Relaxed point defects in Zr36In18N19 (P3m1)

Each is one defect in a periodic cell, named by the atoms that it adds and removes. Nearby atoms may have rearranged, and its site needn't be the most stable one. Unless it was free, the lattice is the bulk crystal's, which may come from another functional.

One N vacancy (In18N18Zr36), relaxed in r2SCAN:
72
Lattice="4.945 8.5651 0 4.945 -8.5651 0 0 0 -14.9355" pbc="T T T"
N 3.297 -5.71 -14.9
N 1.648 -2.855 -14.9
N 4.945 -2.855 -14.9
N 0 0 -14.902
N 3.297 0 -14.9
N 6.594 0 -14.9
N 1.648 2.855 -14.9
N 4.945 2.855 -14.9
N 3.297 5.71 -14.9
Zr 4.945 -6.662 -13.649
Zr 3.297 -3.807 -13.65
Zr 6.593 -3.807 -13.65
Zr 1.648 -0.952 -13.649
Zr 4.945 -0.952 -13.65
Zr 8.242 -0.952 -13.649
Zr 3.296 1.903 -13.65
Zr 6.594 1.903 -13.65
Zr 4.945 4.759 -13.65
In 4.945 -4.759 -11.167
In 3.296 -1.903 -11.167
In 6.594 -1.903 -11.167
In 1.648 0.952 -11.167
In 4.945 0.952 -11.167
In 8.242 0.952 -11.167
In 3.297 3.807 -11.167
In 6.593 3.807 -11.167
In 4.945 6.662 -11.167
Zr 4.945 -6.662 -8.685
Zr 3.297 -3.807 -8.685
Zr 6.593 -3.807 -8.685
Zr 1.648 -0.952 -8.685
Zr 4.945 -0.952 -8.685
Zr 8.242 -0.952 -8.685
Zr 3.297 1.903 -8.685
Zr 6.593 1.903 -8.685
Zr 4.945 4.758 -8.685
N 3.297 -5.71 -7.434
N 1.648 -2.855 -7.434
N 4.945 -2.855 -7.434
N 0 0 -7.433
N 3.297 0 -7.434
N 6.594 0 -7.434
N 1.648 2.855 -7.434
N 4.945 2.855 -7.433
N 3.297 5.71 -7.434
Zr 4.945 -4.758 -6.182
Zr 3.297 -1.903 -6.182
Zr 6.593 -1.903 -6.182
Zr 1.648 0.952 -6.182
Zr 4.945 0.952 -6.182
Zr 8.242 0.952 -6.182
Zr 3.297 3.807 -6.182
Zr 6.593 3.807 -6.182
Zr 4.945 6.662 -6.182
In 4.945 -6.661 -3.699
In 3.297 -3.807 -3.699
In 6.594 -3.807 -3.699
In 1.649 -0.952 -3.699
In 4.945 -0.951 -3.699
In 8.241 -0.952 -3.699
In 3.297 1.904 -3.699
In 6.593 1.904 -3.699
In 4.945 4.758 -3.699
Zr 4.945 -4.758 -1.217
Zr 3.297 -1.903 -1.217
Zr 6.593 -1.903 -1.217
Zr 1.648 0.952 -1.216
Zr 4.945 0.951 -1.216
Zr 8.242 0.952 -1.216
Zr 3.296 3.807 -1.216
Zr 6.594 3.807 -1.216
Zr 4.945 6.662 -1.216
